Relaxed structures from a DFT study of these cases:
- a single Ir adatom on bare Ge(100), with buckled dimers (p(2×2))
- a 2-atom Ir cluster on bare Ge(100), with buckled dimers (p(2×2))
- a 3-atom Ir cluster on bare Ge(100), with buckled dimers (p(2×2))

They can include metastable forms and reference structures, such as a clean host or a free molecule. Learned potentials proposed many of the starting structures, and made any amorphous part.

A slab (Ge56H16Ir, net moment 1 μB), relaxed in r2SCAN+rVV10 with the first 32 atoms held:
73
Lattice="11.3135 0 0 0 11.3135 0 0 0 28.2" pbc="T T F"
H 3.683 0.842 2.007
H 9.322 0.855 2
H 4.815 1.974 2.007
H 10.459 1.992 2
H 0.855 3.665 2
H 6.499 3.683 2.007
H 1.992 4.802 2
H 7.63 4.815 2.007
H 3.665 6.512 2
H 9.34 6.499 2.007
H 4.802 7.648 2
H 10.472 7.63 2.007
H 0.842 9.34 2.007
H 6.512 9.322 2
H 1.974 10.472 2.007
H 7.648 10.459 2
Ge 2.828 0 2.938
Ge 8.485 0 2.938
Ge 0 2.828 2.938
Ge 5.657 2.828 2.938
Ge 2.828 5.657 2.938
Ge 8.485 5.657 2.938
Ge 0 8.485 2.938
Ge 5.657 8.485 2.938
Ge 1.414 1.414 4.352
Ge 7.071 1.414 4.352
Ge 4.243 4.242 4.352
Ge 9.899 4.242 4.352
Ge 1.414 7.071 4.352
Ge 7.071 7.071 4.352
Ge 4.243 9.899 4.352
Ge 9.899 9.899 4.352
Ge 2.773 2.877 5.743
Ge 8.526 2.784 5.764
Ge 5.641 5.694 5.757
Ge 11.299 5.66 5.764
Ge 2.869 8.455 5.768
Ge 8.455 8.502 5.775
Ge 0.011 11.312 5.77
Ge 5.675 11.29 5.771
Ge 4.173 1.401 7.041
Ge 7.085 4.247 7.054
Ge 9.854 7.054 7.144
Ge 1.445 9.873 7.125
Ge 1.383 4.276 7.225
Ge 9.961 1.413 7.252
Ge 4.268 7.085 7.272
Ge 7.061 9.884 7.274
Ge 5.559 2.896 8.348
Ge 8.473 5.571 8.546
Ge 11.293 8.484 8.505
Ge 2.873 11.289 8.527
Ge 0.056 2.833 8.723
Ge 2.788 5.696 8.668
Ge 8.558 11.275 8.683
Ge 5.687 8.466 8.797
Ge 6.982 1.512 9.725
Ge 4.089 4.09 9.985
Ge 1.592 1.438 10.079
Ge 9.836 4.177 10.114
Ge 7.222 6.981 10.131
Ge 1.498 7.266 10.07
Ge 9.858 9.732 10.132
Ge 4.189 9.953 10.14
Ge 10.693 6.36 10.821
Ge 0.708 10.614 10.86
Ge 6.141 4.914 11.028
Ge 5.051 0.765 11.151
Ge 3.206 2.506 11.728
Ir 6.641 2.716 11.745
Ge 8.952 7.963 11.701
Ge 2.433 8.954 11.681
Ge 8.835 3.073 12.244

A slab (Ge56H16Ir, net moment 1 μB), relaxed in r2SCAN+rVV10 with the first 32 atoms held:
73
Lattice="11.3135 0 0 0 11.3135 0 0 0 28.2" pbc="T T F"
H 3.683 0.842 2.007
H 9.322 0.855 2
H 4.815 1.974 2.007
H 10.459 1.992 2
H 0.855 3.665 2
H 6.499 3.683 2.007
H 1.992 4.802 2
H 7.63 4.815 2.007
H 3.665 6.512 2
H 9.34 6.499 2.007
H 4.802 7.648 2
H 10.472 7.63 2.007
H 0.842 9.34 2.007
H 6.512 9.322 2
H 1.974 10.472 2.007
H 7.648 10.459 2
Ge 2.828 0 2.938
Ge 8.485 0 2.938
Ge 0 2.828 2.938
Ge 5.657 2.828 2.938
Ge 2.828 5.657 2.938
Ge 8.485 5.657 2.938
Ge 0 8.485 2.938
Ge 5.657 8.485 2.938
Ge 1.414 1.414 4.352
Ge 7.071 1.414 4.352
Ge 4.243 4.242 4.352
Ge 9.899 4.242 4.352
Ge 1.414 7.071 4.352
Ge 7.071 7.071 4.352
Ge 4.243 9.899 4.352
Ge 9.899 9.899 4.352
Ge 5.655 0.002 5.761
Ge 11.281 0.015 5.751
Ge 8.506 2.799 5.762
Ge 2.799 2.857 5.773
Ge 0.013 5.643 5.77
Ge 5.641 5.689 5.75
Ge 2.858 8.464 5.762
Ge 8.464 8.505 5.758
Ge 4.23 1.427 7.121
Ge 7.078 4.258 7.068
Ge 9.89 7.081 7.106
Ge 1.4 9.892 7.068
Ge 7.053 9.917 7.224
Ge 9.896 1.4 7.26
Ge 1.403 4.254 7.264
Ge 4.258 7.074 7.26
Ge 5.703 2.84 8.459
Ge 8.512 5.62 8.488
Ge 0.039 8.458 8.488
Ge 2.817 11.268 8.457
Ge 0.001 2.81 8.728
Ge 2.847 5.655 8.729
Ge 5.727 8.455 8.745
Ge 8.517 11.24 8.742
Ir 6.176 10.806 9.941
Ge 7.211 1.695 9.996
Ge 3.967 9.763 9.997
Ge 1.56 1.404 10.06
Ge 4.252 4.095 10.062
Ge 9.773 4.183 10.085
Ge 7.265 7.073 10.072
Ge 1.476 7.197 10.087
Ge 9.898 9.704 10.071
Ge 10.643 6.329 10.83
Ge 6.392 4.948 10.874
Ge 0.708 10.578 10.874
Ge 4.798 0.841 11.148
Ge 3.1 2.555 11.725
Ge 8.09 3.256 11.73
Ge 8.956 8.014 11.679
Ge 2.402 8.882 11.73

A slab (Ge56H16Ir, net moment 1 μB), relaxed in r2SCAN+rVV10 with the first 32 atoms held:
73
Lattice="11.3135 0 0 0 11.3135 0 0 0 28.2" pbc="T T F"
H 3.683 0.842 2.007
H 9.322 0.855 2
H 4.815 1.974 2.007
H 10.459 1.992 2
H 0.855 3.665 2
H 6.499 3.683 2.007
H 1.992 4.802 2
H 7.63 4.815 2.007
H 3.665 6.512 2
H 9.34 6.499 2.007
H 4.802 7.648 2
H 10.472 7.63 2.007
H 0.842 9.34 2.007
H 6.512 9.322 2
H 1.974 10.472 2.007
H 7.648 10.459 2
Ge 2.828 0 2.938
Ge 8.485 0 2.938
Ge 0 2.828 2.938
Ge 5.657 2.828 2.938
Ge 2.828 5.657 2.938
Ge 8.485 5.657 2.938
Ge 0 8.485 2.938
Ge 5.657 8.485 2.938
Ge 1.414 1.414 4.352
Ge 7.071 1.414 4.352
Ge 4.243 4.242 4.352
Ge 9.899 4.242 4.352
Ge 1.414 7.071 4.352
Ge 7.071 7.071 4.352
Ge 4.243 9.899 4.352
Ge 9.899 9.899 4.352
Ge 11.285 0.013 5.748
Ge 5.642 5.688 5.745
Ge 5.657 0.002 5.758
Ge 8.504 2.802 5.759
Ge 2.801 2.857 5.773
Ge 0.015 5.642 5.769
Ge 2.864 8.457 5.76
Ge 8.458 8.501 5.768
Ge 4.239 1.431 7.12
Ge 7.079 4.263 7.066
Ge 9.896 7.082 7.109
Ge 1.406 9.886 7.062
Ge 9.911 1.417 7.249
Ge 7.045 9.931 7.236
Ge 1.41 4.257 7.264
Ge 4.265 7.066 7.257
Ge 2.818 11.27 8.444
Ge 5.718 2.837 8.462
Ge 8.508 5.627 8.483
Ge 0.057 8.447 8.488
Ge 0.009 2.816 8.726
Ge 2.861 5.647 8.733
Ge 8.571 11.223 8.701
Ge 5.707 8.444 8.767
Ir 6.294 10.829 9.859
Ge 1.562 1.401 10.047
Ge 7.251 1.708 9.985
Ge 3.983 9.778 9.992
Ge 4.258 4.073 10.07
Ge 9.779 4.195 10.075
Ge 7.259 7.063 10.081
Ge 1.493 7.192 10.093
Ge 9.915 9.691 10.065
Ge 10.651 6.337 10.827
Ge 6.397 4.93 10.875
Ge 0.72 10.577 10.872
Ge 4.742 0.683 11.078
Ge 3.146 2.487 11.714
Ge 8.108 3.255 11.727
Ge 8.957 8.015 11.681
Ge 2.416 8.887 11.734

A slab (Ge56H16Ir, net moment 1 μB), relaxed in r2SCAN+rVV10 with the first 32 atoms held:
73
Lattice="11.3135 0 0 0 11.3135 0 0 0 28.2" pbc="T T F"
H 3.683 0.842 2.007
H 9.322 0.855 2
H 4.815 1.974 2.007
H 10.459 1.992 2
H 0.855 3.665 2
H 6.499 3.683 2.007
H 1.992 4.802 2
H 7.63 4.815 2.007
H 3.665 6.512 2
H 9.34 6.499 2.007
H 4.802 7.648 2
H 10.472 7.63 2.007
H 0.842 9.34 2.007
H 6.512 9.322 2
H 1.974 10.472 2.007
H 7.648 10.459 2
Ge 2.828 0 2.938
Ge 8.485 0 2.938
Ge 0 2.828 2.938
Ge 5.657 2.828 2.938
Ge 2.828 5.657 2.938
Ge 8.485 5.657 2.938
Ge 0 8.485 2.938
Ge 5.657 8.485 2.938
Ge 1.414 1.414 4.352
Ge 7.071 1.414 4.352
Ge 4.243 4.242 4.352
Ge 9.899 4.242 4.352
Ge 1.414 7.071 4.352
Ge 7.071 7.071 4.352
Ge 4.243 9.899 4.352
Ge 9.899 9.899 4.352
Ge 0.014 5.626 5.746
Ge 5.683 11.301 5.746
Ge 8.515 2.811 5.774
Ge 2.792 2.857 5.76
Ge 5.642 5.671 5.771
Ge 2.856 8.456 5.774
Ge 8.466 8.511 5.759
Ge 0.001 11.31 5.758
Ge 4.251 1.43 7.062
Ge 7.074 4.232 7.112
Ge 9.892 7.052 7.067
Ge 1.418 9.881 7.121
Ge 9.928 1.375 7.242
Ge 7.053 9.892 7.245
Ge 1.39 4.248 7.258
Ge 4.245 7.056 7.266
Ge 2.84 0.043 8.443
Ge 5.597 2.869 8.49
Ge 8.462 5.687 8.485
Ge 11.251 8.479 8.464
Ge 8.382 0.091 8.693
Ge 2.794 5.668 8.735
Ge 5.645 8.496 8.728
Ge 11.265 2.876 8.774
Ir 10.657 0.497 9.829
Ge 1.679 1.54 9.992
Ge 9.714 9.613 9.98
Ge 4.094 9.913 10.049
Ge 7.052 1.623 10.068
Ge 4.164 4.125 10.097
Ge 9.711 4.257 10.088
Ge 7.193 7.122 10.077
Ge 1.398 7.243 10.073
Ge 6.322 4.978 10.827
Ge 4.935 0.737 10.875
Ge 10.572 6.392 10.879
Ge 0.915 10.658 11.054
Ge 3.243 2.432 11.738
Ge 8.013 3.298 11.684
Ge 8.862 8.07 11.726
Ge 2.494 8.846 11.709

A slab (Ge56H16Ir), relaxed in r2SCAN+rVV10 with the first 32 atoms held:
73
Lattice="11.3135 0 0 0 11.3135 0 0 0 28.2" pbc="T T F"
H 3.683 0.842 2.007
H 9.322 0.855 2
H 4.815 1.974 2.007
H 10.459 1.992 2
H 0.855 3.665 2
H 6.499 3.683 2.007
H 1.992 4.802 2
H 7.63 4.815 2.007
H 3.665 6.512 2
H 9.34 6.499 2.007
H 4.802 7.648 2
H 10.472 7.63 2.007
H 0.842 9.34 2.007
H 6.512 9.322 2
H 1.974 10.472 2.007
H 7.648 10.459 2
Ge 2.828 0 2.938
Ge 8.485 0 2.938
Ge 0 2.828 2.938
Ge 5.657 2.828 2.938
Ge 2.828 5.657 2.938
Ge 8.485 5.657 2.938
Ge 0 8.485 2.938
Ge 5.657 8.485 2.938
Ge 1.414 1.414 4.352
Ge 7.071 1.414 4.352
Ge 4.243 4.242 4.352
Ge 9.899 4.242 4.352
Ge 1.414 7.071 4.352
Ge 7.071 7.071 4.352
Ge 4.243 9.899 4.352
Ge 9.899 9.899 4.352
Ge 11.283 0.015 5.746
Ge 5.641 5.688 5.749
Ge 5.655 0.001 5.759
Ge 8.508 2.797 5.766
Ge 2.794 2.862 5.773
Ge 0.012 5.645 5.768
Ge 2.859 8.461 5.767
Ge 8.454 8.516 5.771
Ge 4.231 1.43 7.114
Ge 7.079 4.257 7.072
Ge 9.89 7.085 7.103
Ge 1.4 9.895 7.07
Ge 7.04 9.933 7.247
Ge 9.913 1.403 7.255
Ge 1.399 4.258 7.271
Ge 4.255 7.061 7.261
Ge 5.7 2.834 8.459
Ge 8.511 5.626 8.48
Ge 0.034 8.464 8.484
Ge 2.818 11.278 8.453
Ge 0.006 2.811 8.748
Ge 2.844 5.65 8.751
Ge 5.705 8.442 8.767
Ge 8.528 11.271 8.76
Ir 6.214 10.739 9.949
Ge 7.177 1.676 10.011
Ge 3.952 9.778 10.003
Ge 1.565 1.391 10.075
Ge 4.255 4.079 10.078
Ge 9.76 4.191 10.093
Ge 7.258 7.053 10.076
Ge 1.453 7.199 10.097
Ge 9.897 9.706 10.076
Ge 6.393 4.928 10.885
Ge 10.601 6.355 10.856
Ge 0.707 10.566 10.884
Ge 4.817 0.78 11.139
Ge 3.137 2.506 11.745
Ge 8.057 3.246 11.742
Ge 8.913 8.043 11.703
Ge 2.393 8.909 11.745

A slab (Ge56H16Ir, net moment 1 μB), relaxed in r2SCAN+rVV10 with the first 32 atoms held:
73
Lattice="11.3135 0 0 0 11.3135 0 0 0 28.2" pbc="T T F"
H 3.683 0.842 2.007
H 9.322 0.855 2
H 4.815 1.974 2.007
H 10.459 1.992 2
H 0.855 3.665 2
H 6.499 3.683 2.007
H 1.992 4.802 2
H 7.63 4.815 2.007
H 3.665 6.512 2
H 9.34 6.499 2.007
H 4.802 7.648 2
H 10.472 7.63 2.007
H 0.842 9.34 2.007
H 6.512 9.322 2
H 1.974 10.472 2.007
H 7.648 10.459 2
Ge 2.828 0 2.938
Ge 8.485 0 2.938
Ge 0 2.828 2.938
Ge 5.657 2.828 2.938
Ge 2.828 5.657 2.938
Ge 8.485 5.657 2.938
Ge 0 8.485 2.938
Ge 5.657 8.485 2.938
Ge 1.414 1.414 4.352
Ge 7.071 1.414 4.352
Ge 4.243 4.242 4.352
Ge 9.899 4.242 4.352
Ge 1.414 7.071 4.352
Ge 7.071 7.071 4.352
Ge 4.243 9.899 4.352
Ge 9.899 9.899 4.352
Ge 2.769 2.881 5.733
Ge 0.007 0.001 5.768
Ge 8.524 2.784 5.762
Ge 5.642 5.69 5.759
Ge 11.309 5.653 5.756
Ge 2.868 8.455 5.77
Ge 8.458 8.5 5.769
Ge 5.681 11.285 5.767
Ge 4.171 1.403 7.022
Ge 7.085 4.239 7.065
Ge 9.863 7.049 7.128
Ge 1.448 9.883 7.125
Ge 1.394 4.278 7.228
Ge 9.95 1.414 7.253
Ge 4.272 7.085 7.278
Ge 7.068 9.88 7.276
Ge 5.539 2.889 8.351
Ge 8.49 5.573 8.534
Ge 11.29 8.488 8.482
Ge 2.884 11.297 8.514
Ge 0.065 2.825 8.71
Ge 2.8 5.692 8.678
Ge 8.542 11.284 8.699
Ge 5.696 8.462 8.804
Ge 6.88 1.452 9.736
Ge 4.119 4.091 10.011
Ge 1.489 7.274 10.047
Ge 1.602 1.435 10.07
Ge 9.849 4.167 10.106
Ge 7.251 6.982 10.13
Ge 9.87 9.729 10.118
Ge 4.22 9.997 10.125
Ge 10.675 6.369 10.819
Ge 0.725 10.61 10.836
Ge 6.189 4.899 11.002
Ge 5.049 0.722 11.397
Ir 6.624 2.694 11.74
Ge 8.96 7.976 11.71
Ge 2.442 8.973 11.659
Ge 3.168 2.509 11.75
Ge 8.824 3.043 12.219

A slab (Ge56H16Ir), relaxed in PBEsol with the first 32 atoms held:
73
Lattice="11.3135 0 0 0 11.3135 0 0 0 28.2" pbc="T T F"
H 3.683 0.842 2.007
H 9.322 0.855 2
H 4.815 1.974 2.007
H 10.459 1.992 2
H 0.855 3.665 2
H 6.499 3.683 2.007
H 1.992 4.802 2
H 7.63 4.815 2.007
H 3.665 6.512 2
H 9.34 6.499 2.007
H 4.802 7.648 2
H 10.472 7.63 2.007
H 0.842 9.34 2.007
H 6.512 9.322 2
H 1.974 10.472 2.007
H 7.648 10.459 2
Ge 2.828 0 2.938
Ge 8.485 0 2.938
Ge 0 2.828 2.938
Ge 5.657 2.828 2.938
Ge 2.828 5.657 2.938
Ge 8.485 5.657 2.938
Ge 0 8.485 2.938
Ge 5.657 8.485 2.938
Ge 1.414 1.414 4.352
Ge 7.071 1.414 4.352
Ge 4.243 4.242 4.352
Ge 9.899 4.242 4.352
Ge 1.414 7.071 4.352
Ge 7.071 7.071 4.352
Ge 4.243 9.899 4.352
Ge 9.899 9.899 4.352
Ge 2.76 2.885 5.737
Ge 8.523 2.788 5.768
Ge 5.643 5.688 5.765
Ge 11.307 5.654 5.757
Ge 2.869 8.457 5.782
Ge 8.463 8.492 5.771
Ge 0.019 11.308 5.779
Ge 5.677 11.283 5.767
Ge 4.137 1.374 7.022
Ge 7.076 4.234 7.086
Ge 9.844 7.018 7.145
Ge 1.383 4.282 7.236
Ge 1.436 9.86 7.168
Ge 9.962 1.423 7.253
Ge 4.276 7.083 7.29
Ge 7.07 9.878 7.266
Ge 5.498 2.869 8.339
Ge 11.264 8.458 8.508
Ge 8.474 5.558 8.566
Ge 2.859 11.304 8.577
Ge 0.048 2.849 8.734
Ge 2.803 5.684 8.686
Ge 8.572 11.258 8.677
Ge 5.719 8.459 8.81
Ge 6.893 1.424 9.671
Ge 4.154 4.102 10.028
Ge 1.615 1.516 10.129
Ge 1.527 7.285 10.063
Ge 9.888 9.741 10.132
Ge 4.278 10.019 10.148
Ge 9.847 4.199 10.157
Ge 7.296 7.038 10.165
Ge 10.687 6.42 10.792
Ge 0.754 10.65 10.78
Ge 6.257 4.921 10.946
Ge 5.013 0.761 11.371
Ge 2.449 9.012 11.646
Ir 6.586 2.678 11.651
Ge 3.221 2.55 11.807
Ge 8.999 8.014 11.764
Ge 8.767 3.044 12.235

A slab (Ge56H16Ir), relaxed in rev-vdW-DF2 with the first 32 atoms held:
73
Lattice="11.3135 0 0 0 11.3135 0 0 0 28.2" pbc="T T F"
H 3.683 0.842 2.007
H 9.322 0.855 2
H 4.815 1.974 2.007
H 10.459 1.992 2
H 0.855 3.665 2
H 6.499 3.683 2.007
H 1.992 4.802 2
H 7.63 4.815 2.007
H 3.665 6.512 2
H 9.34 6.499 2.007
H 4.802 7.648 2
H 10.472 7.63 2.007
H 0.842 9.34 2.007
H 6.512 9.322 2
H 1.974 10.472 2.007
H 7.648 10.459 2
Ge 2.828 0 2.938
Ge 8.485 0 2.938
Ge 0 2.828 2.938
Ge 5.657 2.828 2.938
Ge 2.828 5.657 2.938
Ge 8.485 5.657 2.938
Ge 0 8.485 2.938
Ge 5.657 8.485 2.938
Ge 1.414 1.414 4.352
Ge 7.071 1.414 4.352
Ge 4.243 4.242 4.352
Ge 9.899 4.242 4.352
Ge 1.414 7.071 4.352
Ge 7.071 7.071 4.352
Ge 4.243 9.899 4.352
Ge 9.899 9.899 4.352
Ge 8.522 2.787 5.801
Ge 2.767 2.88 5.768
Ge 5.646 5.685 5.796
Ge 11.305 5.657 5.789
Ge 2.865 8.459 5.813
Ge 8.463 8.494 5.804
Ge 0.017 11.308 5.804
Ge 5.68 11.285 5.8
Ge 4.164 1.395 7.091
Ge 7.087 4.242 7.152
Ge 9.857 7.035 7.211
Ge 1.446 9.883 7.223
Ge 9.963 1.42 7.308
Ge 1.389 4.282 7.284
Ge 4.277 7.084 7.343
Ge 7.074 9.88 7.329
Ge 5.514 2.889 8.465
Ge 11.278 8.485 8.602
Ge 8.49 5.567 8.665
Ge 2.884 11.312 8.651
Ge 0.063 2.838 8.804
Ge 2.801 5.687 8.765
Ge 8.562 11.273 8.778
Ge 5.718 8.455 8.894
Ge 6.882 1.43 9.837
Ge 1.603 1.479 10.223
Ge 4.107 4.096 10.165
Ge 1.505 7.271 10.176
Ge 9.839 4.136 10.269
Ge 7.274 7.015 10.288
Ge 9.855 9.735 10.268
Ge 4.276 10.011 10.258
Ge 10.667 6.37 10.979
Ge 0.73 10.622 10.974
Ge 6.207 4.907 11.154
Ge 5.032 0.732 11.595
Ge 2.474 8.961 11.831
Ir 6.625 2.663 11.864
Ge 8.95 8.01 11.942
Ge 3.154 2.546 11.961
Ge 8.844 2.927 12.409

A slab (Ge56H16Ir2), relaxed in r2SCAN+rVV10 with the first 32 atoms held:
74
Lattice="11.3135 0 0 0 11.3135 0 0 0 28.2" pbc="T T F"
H 3.683 0.842 2.007
H 9.322 0.855 2
H 4.815 1.974 2.007
H 10.459 1.992 2
H 0.855 3.665 2
H 6.499 3.683 2.007
H 1.992 4.802 2
H 7.63 4.815 2.007
H 3.665 6.512 2
H 9.34 6.499 2.007
H 4.802 7.648 2
H 10.472 7.63 2.007
H 0.842 9.34 2.007
H 6.512 9.322 2
H 1.974 10.472 2.007
H 7.648 10.459 2
Ge 2.828 0 2.938
Ge 8.485 0 2.938
Ge 0 2.828 2.938
Ge 5.657 2.828 2.938
Ge 2.828 5.657 2.938
Ge 8.485 5.657 2.938
Ge 0 8.485 2.938
Ge 5.657 8.485 2.938
Ge 1.414 1.414 4.352
Ge 7.071 1.414 4.352
Ge 4.243 4.242 4.352
Ge 9.899 4.242 4.352
Ge 1.414 7.071 4.352
Ge 7.071 7.071 4.352
Ge 4.243 9.899 4.352
Ge 9.899 9.899 4.352
Ge 5.655 5.643 5.724
Ge 8.49 8.5 5.733
Ge 0.019 0.007 5.772
Ge 2.816 2.808 5.777
Ge 8.483 2.824 5.761
Ge 11.293 5.681 5.762
Ge 2.848 8.471 5.764
Ge 5.674 11.289 5.78
Ge 7.086 4.293 7.142
Ge 4.225 1.358 7.184
Ge 9.881 1.402 7.189
Ge 1.391 4.262 7.167
Ge 4.227 6.982 7.182
Ge 9.839 7.091 7.169
Ge 1.471 9.916 7.171
Ge 7.176 9.92 7.217
Ge 5.728 2.768 8.458
Ge 11.039 3.093 8.524
Ge 5.726 8.408 8.487
Ge 0.033 8.479 8.482
Ge 8.202 5.929 8.647
Ge 2.78 0.039 8.704
Ge 2.859 5.538 8.674
Ge 8.604 11.286 8.747
Ge 1.227 1.714 9.765
Ge 7.173 1.532 10.004
Ge 9.559 4.34 10.042
Ge 1.384 7.023 9.95
Ge 4.435 4.136 10.054
Ge 10.04 9.732 10.132
Ir 5.291 8.891 10.671
Ge 7.143 7.342 10.767
Ge 3.369 2.048 10.979
Ge 10.622 6.324 10.961
Ir 3.316 10.807 11.017
Ge 0.801 10.879 10.956
Ge 5.697 11.173 10.992
Ge 6.581 4.932 11.06
Ge 3.032 8.428 11.135
Ge 8.168 3.095 11.722
Ge 9.223 8.125 11.932
Ge 1.574 1.312 12.497

A slab (Ge56H16Ir2), relaxed in PBEsol with the first 32 atoms held:
74
Lattice="11.3135 0 0 0 11.3135 0 0 0 28.2" pbc="T T F"
H 3.683 0.842 2.007
H 9.322 0.855 2
H 4.815 1.974 2.007
H 10.459 1.992 2
H 0.855 3.665 2
H 6.499 3.683 2.007
H 1.992 4.802 2
H 7.63 4.815 2.007
H 3.665 6.512 2
H 9.34 6.499 2.007
H 4.802 7.648 2
H 10.472 7.63 2.007
H 0.842 9.34 2.007
H 6.512 9.322 2
H 1.974 10.472 2.007
H 7.648 10.459 2
Ge 2.828 0 2.938
Ge 8.485 0 2.938
Ge 0 2.828 2.938
Ge 5.657 2.828 2.938
Ge 2.828 5.657 2.938
Ge 8.485 5.657 2.938
Ge 0 8.485 2.938
Ge 5.657 8.485 2.938
Ge 1.414 1.414 4.352
Ge 7.071 1.414 4.352
Ge 4.243 4.242 4.352
Ge 9.899 4.242 4.352
Ge 1.414 7.071 4.352
Ge 7.071 7.071 4.352
Ge 4.243 9.899 4.352
Ge 9.899 9.899 4.352
Ge 5.623 5.657 5.728
Ge 8.489 8.518 5.741
Ge 0.014 0.003 5.771
Ge 2.824 2.81 5.773
Ge 8.491 2.821 5.768
Ge 11.284 5.685 5.774
Ge 2.86 8.463 5.78
Ge 5.681 11.271 5.804
Ge 7.058 4.277 7.123
Ge 4.22 1.356 7.185
Ge 9.892 1.401 7.205
Ge 1.397 4.259 7.159
Ge 4.275 7.041 7.233
Ge 9.79 7.058 7.19
Ge 1.446 9.899 7.167
Ge 7.158 9.888 7.264
Ge 5.714 2.762 8.495
Ge 11.023 3.134 8.522
Ge 0.029 8.437 8.516
Ge 2.895 5.532 8.643
Ge 7.896 6.12 8.594
Ge 6.07 8.098 8.585
Ge 2.71 0.086 8.678
Ge 8.601 11.285 8.761
Ge 1.225 1.803 9.836
Ge 7.283 1.629 10.033
Ge 9.504 4.446 9.971
Ge 1.421 6.984 9.97
Ge 4.515 4.235 10.068
Ge 10.061 9.741 10.159
Ir 5.371 8.93 10.709
Ge 3.436 2.109 10.949
Ge 6.767 5.145 10.888
Ir 3.379 10.87 10.94
Ge 5.742 11.23 10.924
Ge 10.598 6.365 11.013
Ge 3.06 8.523 10.983
Ge 0.839 10.9 10.963
Ge 7.169 7.589 11.314
Ge 8.236 3.242 11.769
Ge 9.419 8.258 12.136
Ge 1.732 1.232 12.54

A slab (Ge56H16Ir2), relaxed in rev-vdW-DF2 with the first 32 atoms held:
74
Lattice="11.3135 0 0 0 11.3135 0 0 0 28.2" pbc="T T F"
H 3.683 0.842 2.007
H 9.322 0.855 2
H 4.815 1.974 2.007
H 10.459 1.992 2
H 0.855 3.665 2
H 6.499 3.683 2.007
H 1.992 4.802 2
H 7.63 4.815 2.007
H 3.665 6.512 2
H 9.34 6.499 2.007
H 4.802 7.648 2
H 10.472 7.63 2.007
H 0.842 9.34 2.007
H 6.512 9.322 2
H 1.974 10.472 2.007
H 7.648 10.459 2
Ge 2.828 0 2.938
Ge 8.485 0 2.938
Ge 0 2.828 2.938
Ge 5.657 2.828 2.938
Ge 2.828 5.657 2.938
Ge 8.485 5.657 2.938
Ge 0 8.485 2.938
Ge 5.657 8.485 2.938
Ge 1.414 1.414 4.352
Ge 7.071 1.414 4.352
Ge 4.243 4.242 4.352
Ge 9.899 4.242 4.352
Ge 1.414 7.071 4.352
Ge 7.071 7.071 4.352
Ge 4.243 9.899 4.352
Ge 9.899 9.899 4.352
Ge 0.016 0.005 5.802
Ge 2.82 2.816 5.809
Ge 8.487 2.822 5.79
Ge 5.627 5.649 5.76
Ge 11.287 5.682 5.806
Ge 2.86 8.474 5.818
Ge 8.503 8.502 5.783
Ge 5.678 11.271 5.823
Ge 4.222 1.352 7.236
Ge 1.395 4.266 7.231
Ge 7.068 4.277 7.182
Ge 1.426 9.888 7.24
Ge 9.901 1.423 7.252
Ge 4.273 7.034 7.286
Ge 9.817 7.05 7.281
Ge 7.158 9.896 7.3
Ge 5.729 2.736 8.575
Ge 10.957 3.203 8.613
Ge 6.093 8.09 8.645
Ge 0.074 8.397 8.646
Ge 2.885 5.563 8.75
Ge 7.906 6.089 8.707
Ge 2.698 0.095 8.762
Ge 8.639 11.258 8.807
Ge 1.194 1.844 9.903
Ge 7.347 1.606 10.116
Ge 4.535 4.241 10.147
Ge 9.633 4.599 10.229
Ge 1.349 6.9 10.173
Ge 10.031 9.686 10.255
Ir 5.356 8.925 10.782
Ge 3.377 2.17 11.09
Ge 6.787 5.114 11.063
Ge 3.002 8.565 11.081
Ge 0.77 10.947 11.093
Ir 3.34 10.903 11.061
Ge 5.692 11.258 11.065
Ge 7.203 7.589 11.413
Ge 10.899 6.096 11.819
Ge 8.301 3.198 11.915
Ge 9.448 8.246 12.295
Ge 1.636 1.311 12.683

A slab (Ge56H16Ir3), relaxed in r2SCAN+rVV10 with the first 32 atoms held:
75
Lattice="11.3135 0 0 0 11.3135 0 0 0 28.2" pbc="T T F"
H 3.683 0.842 2.007
H 9.322 0.855 2
H 4.815 1.974 2.007
H 10.459 1.992 2
H 0.855 3.665 2
H 6.499 3.683 2.007
H 1.992 4.802 2
H 7.63 4.815 2.007
H 3.665 6.512 2
H 9.34 6.499 2.007
H 4.802 7.648 2
H 10.472 7.63 2.007
H 0.842 9.34 2.007
H 6.512 9.322 2
H 1.974 10.472 2.007
H 7.648 10.459 2
Ge 2.828 0 2.938
Ge 8.485 0 2.938
Ge 0 2.828 2.938
Ge 5.657 2.828 2.938
Ge 2.828 5.657 2.938
Ge 8.485 5.657 2.938
Ge 0 8.485 2.938
Ge 5.657 8.485 2.938
Ge 1.414 1.414 4.352
Ge 7.071 1.414 4.352
Ge 4.243 4.242 4.352
Ge 9.899 4.242 4.352
Ge 1.414 7.071 4.352
Ge 7.071 7.071 4.352
Ge 4.243 9.899 4.352
Ge 9.899 9.899 4.352
Ge 5.63 0.021 5.743
Ge 8.5 8.492 5.734
Ge 2.803 2.827 5.79
Ge 8.478 2.875 5.774
Ge 5.657 5.634 5.761
Ge 11.308 5.662 5.799
Ge 2.841 8.45 5.752
Ge 0.057 11.278 5.775
Ge 10.087 1.572 7.121
Ge 7.094 9.933 7.089
Ge 4.209 1.373 7.181
Ge 7.063 4.277 7.221
Ge 4.197 6.991 7.177
Ge 9.829 7.076 7.179
Ge 1.485 9.858 7.194
Ge 1.425 4.266 7.25
Ge 8.455 0.355 8.384
Ge 5.687 8.444 8.479
Ge 5.632 2.785 8.56
Ge 0.013 8.464 8.584
Ge 8.324 5.839 8.705
Ge 3.05 11.056 8.701
Ge 0.025 2.91 8.77
Ge 2.849 5.623 8.752
Ir 7.358 10.129 9.73
Ge 1.574 1.364 10.018
Ge 4.201 4.077 10.129
Ge 9.721 4.312 10.098
Ge 1.225 6.905 10.104
Ge 6.982 1.451 10.179
Ge 9.678 9.569 10.216
Ir 4.635 9.618 10.329
Ir 6.875 7.435 10.374
Ge 6.364 5.106 10.836
Ge 2.393 8.972 10.803
Ge 0.482 10.634 10.824
Ge 4.747 0.6 11.023
Ge 9.167 7.29 11.147
Ge 7.967 3.311 11.639
Ge 3.124 2.421 11.725
Ge 11.004 5.721 11.771
Ge 4.947 7.62 11.996
Ge 6.708 9.574 12.025
